Relaxed structures from a DFT study of an adlayer of atomic Ti on Al-terminated Al3Ti(110)

They can include metastable forms and reference structures, such as a clean host or a free molecule. Learned potentials proposed many of the starting structures, and made any amorphous part.

A slab (Al66Ti42), relaxed in rev-vdW-DF2 with the first 48 atoms held:
108
Lattice="10.842 0 0 -2.7105 12.9145 0 0 0 25" pbc="T T F"
Al 1.355 2.152 6
Al 4.066 2.152 6
Al 6.776 2.152 6
Al 9.487 2.152 6
Al -1.355 6.457 6
Al 1.355 6.457 6
Al 4.066 6.457 6
Al 6.776 6.457 6
Al -1.355 10.762 6
Al 1.355 10.762 6
Al 4.066 10.762 6
Al 6.776 10.762 6
Al 0 0 7.355
Ti 2.711 0 7.355
Al 5.421 0 7.355
Ti 8.132 0 7.355
Ti 0 4.305 7.355
Al 2.71 4.305 7.355
Ti 5.421 4.305 7.355
Al 8.132 4.305 7.355
Al 0 8.61 7.355
Ti 2.711 8.61 7.355
Al 5.421 8.61 7.355
Ti 8.131 8.61 7.355
Al 1.355 2.152 8.71
Al 4.066 2.152 8.71
Al 6.776 2.152 8.71
Al 9.487 2.152 8.71
Al -1.355 6.457 8.71
Al 1.355 6.457 8.71
Al 4.066 6.457 8.71
Al 6.776 6.457 8.71
Al -1.355 10.762 8.71
Al 1.355 10.762 8.71
Al 4.066 10.762 8.71
Al 6.776 10.762 8.71
Ti 0 0 10.066
Al 2.711 0 10.066
Ti 5.421 0 10.066
Al 8.132 0 10.066
Al 0 4.305 10.066
Ti 2.71 4.305 10.066
Al 5.421 4.305 10.066
Ti 8.132 4.305 10.066
Ti 0 8.61 10.066
Al 2.711 8.61 10.066
Ti 5.421 8.61 10.066
Al 8.131 8.61 10.066
Al 1.354 2.149 11.428
Al 9.484 2.15 11.441
Al 4.066 2.157 11.418
Al 6.772 2.157 11.423
Al 1.359 6.457 11.416
Al 4.065 6.457 11.444
Al 6.772 6.453 11.444
Al 9.483 6.455 11.41
Al -1.354 10.764 11.426
Al 1.355 10.761 11.444
Al 4.061 10.763 11.416
Al 6.773 10.764 11.414
Al 5.415 0.004 12.738
Ti 8.129 0.002 12.743
Ti -0.002 4.3 12.722
Ti 8.129 8.612 12.723
Ti -0.006 12.911 12.747
Al 10.838 0.002 12.803
Al 2.71 4.302 12.76
Ti 5.42 4.312 12.807
Al 8.13 4.295 12.765
Al -0.001 8.607 12.772
Ti 2.705 8.62 12.776
Al 5.417 8.597 12.751
Al 1.38 6.451 14.147
Al 9.459 6.465 14.131
Al 6.79 10.755 14.146
Al 6.794 2.148 14.168
Al 1.336 2.18 14.198
Al 4.061 2.155 14.155
Al 4.073 6.463 14.25
Al -1.343 10.753 14.178
Al 4.036 10.782 14.153
Al 9.486 2.159 14.252
Al 6.75 6.478 14.252
Al 1.339 10.769 14.274
Ti 5.432 0.071 15.47
Ti 2.785 4.244 15.495
Ti 8.047 4.285 15.506
Ti -0.015 4.429 15.511
Ti 0.03 8.462 15.527
Ti 5.375 8.708 15.484
Ti 8.16 8.655 15.524
Ti 5.473 12.79 15.547
Ti 2.651 0.039 15.551
Ti 8.142 12.822 15.614
Ti 2.675 8.566 15.664
Ti 5.437 4.104 15.766
Ti 4.024 2.009 16.924
Ti 6.892 1.968 16.929
Ti 1.253 2.435 16.939
Ti 1.49 6.305 16.898
Ti 9.339 6.424 16.865
Ti -1.203 10.628 16.914
Ti 6.792 10.654 16.914
Ti 3.93 10.926 16.912
Ti 9.537 2.525 16.99
Ti 4.18 6.767 17.015
Ti 6.699 6.84 17.003
Ti 1.4 11.18 17.025

A slab (Al66Ti43), relaxed in rev-vdW-DF2 with the first 48 atoms held:
109
Lattice="10.842 0 0 -2.7105 12.9145 0 0 0 25" pbc="T T F"
Al 1.355 2.152 6
Al 4.066 2.152 6
Al 6.776 2.152 6
Al 9.487 2.152 6
Al -1.355 6.457 6
Al 1.355 6.457 6
Al 4.066 6.457 6
Al 6.776 6.457 6
Al -1.355 10.762 6
Al 1.355 10.762 6
Al 4.066 10.762 6
Al 6.776 10.762 6
Al 0 0 7.355
Ti 2.711 0 7.355
Al 5.421 0 7.355
Ti 8.132 0 7.355
Ti 0 4.305 7.355
Al 2.71 4.305 7.355
Ti 5.421 4.305 7.355
Al 8.132 4.305 7.355
Al 0 8.61 7.355
Ti 2.711 8.61 7.355
Al 5.421 8.61 7.355
Ti 8.131 8.61 7.355
Al 1.355 2.152 8.71
Al 4.066 2.152 8.71
Al 6.776 2.152 8.71
Al 9.487 2.152 8.71
Al -1.355 6.457 8.71
Al 1.355 6.457 8.71
Al 4.066 6.457 8.71
Al 6.776 6.457 8.71
Al -1.355 10.762 8.71
Al 1.355 10.762 8.71
Al 4.066 10.762 8.71
Al 6.776 10.762 8.71
Ti 0 0 10.066
Al 2.711 0 10.066
Ti 5.421 0 10.066
Al 8.132 0 10.066
Al 0 4.305 10.066
Ti 2.71 4.305 10.066
Al 5.421 4.305 10.066
Ti 8.132 4.305 10.066
Ti 0 8.61 10.066
Al 2.711 8.61 10.066
Ti 5.421 8.61 10.066
Al 8.131 8.61 10.066
Al 1.356 2.145 11.446
Al 4.066 2.144 11.419
Al 9.494 2.149 11.405
Al 6.785 2.151 11.394
Al -1.357 6.465 11.446
Al 1.347 6.461 11.404
Al 4.057 6.458 11.393
Al 6.775 6.466 11.418
Al -1.356 10.762 11.43
Al 1.363 10.765 11.444
Al 6.767 10.76 11.444
Al 4.065 10.763 11.491
Ti -0.001 4.306 12.733
Al 2.7 4.284 12.739
Ti 5.42 4.305 12.696
Al 8.14 4.326 12.738
Ti 2.717 0.012 12.793
Ti 8.141 0.01 12.759
Al -0.007 8.627 12.774
Ti 2.699 8.597 12.755
Al 5.401 8.614 12.784
Ti 8.123 8.597 12.791
Al -2.706 12.899 12.773
Al 2.729 12.911 12.785
Al 6.744 2.216 14.092
Al 9.54 2.167 14.119
Al 1.301 6.443 14.119
Al 4.096 6.396 14.089
Al 4.016 2.207 14.164
Al 6.825 6.406 14.162
Al 6.72 10.739 14.176
Al -1.354 10.763 14.178
Al 1.413 10.785 14.177
Al 1.374 2.131 14.288
Al 9.468 6.48 14.29
Al 4.067 10.767 15.063
Ti 5.332 0.232 15.516
Ti 8.114 0.336 15.547
Ti 8.168 4.185 15.473
Ti -0.001 4.303 15.542
Ti 5.421 4.309 15.477
Ti 2.674 4.426 15.475
Ti 2.725 8.283 15.54
Ti 5.506 8.379 15.513
Ti -0.009 8.682 15.521
Ti 8.139 12.843 15.515
Ti 8.12 8.743 15.69
Ti 0.012 12.78 15.699
Ti 9.627 2.11 16.929
Ti 3.934 2.348 16.942
Ti 6.735 2.353 16.914
Ti 4.103 6.264 16.911
Ti 6.914 6.278 16.939
Ti 1.214 6.511 16.927
Ti 1.702 10.637 16.899
Ti -1.356 10.761 16.938
Ti 6.422 10.887 16.895
Ti 1.424 2.603 17.052
Ti 9.419 6.016 17.057
Ti 4.12 9.438 17.493
Ti 4.004 12.094 17.494

A slab (Al66Ti43), relaxed in rev-vdW-DF2 with the first 48 atoms held:
109
Lattice="10.842 0 0 -2.7105 12.9145 0 0 0 25" pbc="T T F"
Al 1.355 2.152 6
Al 4.066 2.152 6
Al 6.776 2.152 6
Al 9.487 2.152 6
Al -1.355 6.457 6
Al 1.355 6.457 6
Al 4.066 6.457 6
Al 6.776 6.457 6
Al -1.355 10.762 6
Al 1.355 10.762 6
Al 4.066 10.762 6
Al 6.776 10.762 6
Al 0 0 7.355
Ti 2.711 0 7.355
Al 5.421 0 7.355
Ti 8.132 0 7.355
Ti 0 4.305 7.355
Al 2.71 4.305 7.355
Ti 5.421 4.305 7.355
Al 8.132 4.305 7.355
Al 0 8.61 7.355
Ti 2.711 8.61 7.355
Al 5.421 8.61 7.355
Ti 8.131 8.61 7.355
Al 1.355 2.152 8.71
Al 4.066 2.152 8.71
Al 6.776 2.152 8.71
Al 9.487 2.152 8.71
Al -1.355 6.457 8.71
Al 1.355 6.457 8.71
Al 4.066 6.457 8.71
Al 6.776 6.457 8.71
Al -1.355 10.762 8.71
Al 1.355 10.762 8.71
Al 4.066 10.762 8.71
Al 6.776 10.762 8.71
Ti 0 0 10.066
Al 2.711 0 10.066
Ti 5.421 0 10.066
Al 8.132 0 10.066
Al 0 4.305 10.066
Ti 2.71 4.305 10.066
Al 5.421 4.305 10.066
Ti 8.132 4.305 10.066
Ti 0 8.61 10.066
Al 2.711 8.61 10.066
Ti 5.421 8.61 10.066
Al 8.131 8.61 10.066
Al 1.355 2.147 11.446
Al 4.065 2.147 11.419
Al 6.788 2.157 11.392
Al 9.497 2.158 11.419
Al -1.355 6.462 11.446
Al 1.345 6.452 11.419
Al 4.054 6.453 11.392
Al 6.777 6.463 11.419
Al -1.355 10.762 11.419
Al 1.365 10.763 11.439
Al 6.766 10.761 11.439
Al 4.066 10.762 11.498
Ti 8.147 0.018 12.738
Ti 5.421 4.305 12.688
Ti 2.695 8.592 12.738
Al 0.008 0.005 12.75
Ti 2.727 0.002 12.765
Al 5.449 0.009 12.798
Ti 0 4.305 12.816
Al 2.699 4.28 12.751
Al 8.143 4.329 12.751
Al -0.008 8.604 12.75
Al 5.392 8.602 12.799
Ti 8.115 8.607 12.764
Al 6.768 2.249 14.089
Al 4.074 6.361 14.089
Al 4.016 2.207 14.162
Al 9.555 2.181 14.172
Al 1.286 6.429 14.172
Al 6.826 6.402 14.161
Al 6.69 10.738 14.166
Al -1.355 10.762 14.155
Al 1.442 10.787 14.165
Al 1.367 2.126 14.277
Al 9.474 6.484 14.277
Al 4.067 10.762 15.101
Ti 5.371 0.279 15.541
Ti 8.075 0.31 15.492
Ti 8.258 4.227 15.482
Ti 5.421 4.306 15.476
Ti 2.584 4.381 15.482
Ti 2.766 8.302 15.491
Ti 5.471 8.328 15.543
Ti 0.011 8.701 15.481
Ti 8.12 12.824 15.481
Ti 8.089 8.721 15.635
Ti 0.042 12.801 15.637
Ti 0 4.304 15.81
Ti 3.928 2.381 16.914
Ti 6.777 2.371 16.895
Ti 4.062 6.24 16.895
Ti 6.915 6.232 16.913
Ti 1.718 10.591 16.907
Ti -1.357 10.763 16.922
Ti 6.413 10.933 16.907
Ti 1.287 1.747 17.021
Ti 9.573 1.783 17.002
Ti 1.269 6.83 17.003
Ti -1.286 6.864 17.021
Ti 4.117 9.421 17.508
Ti 4.013 12.1 17.507
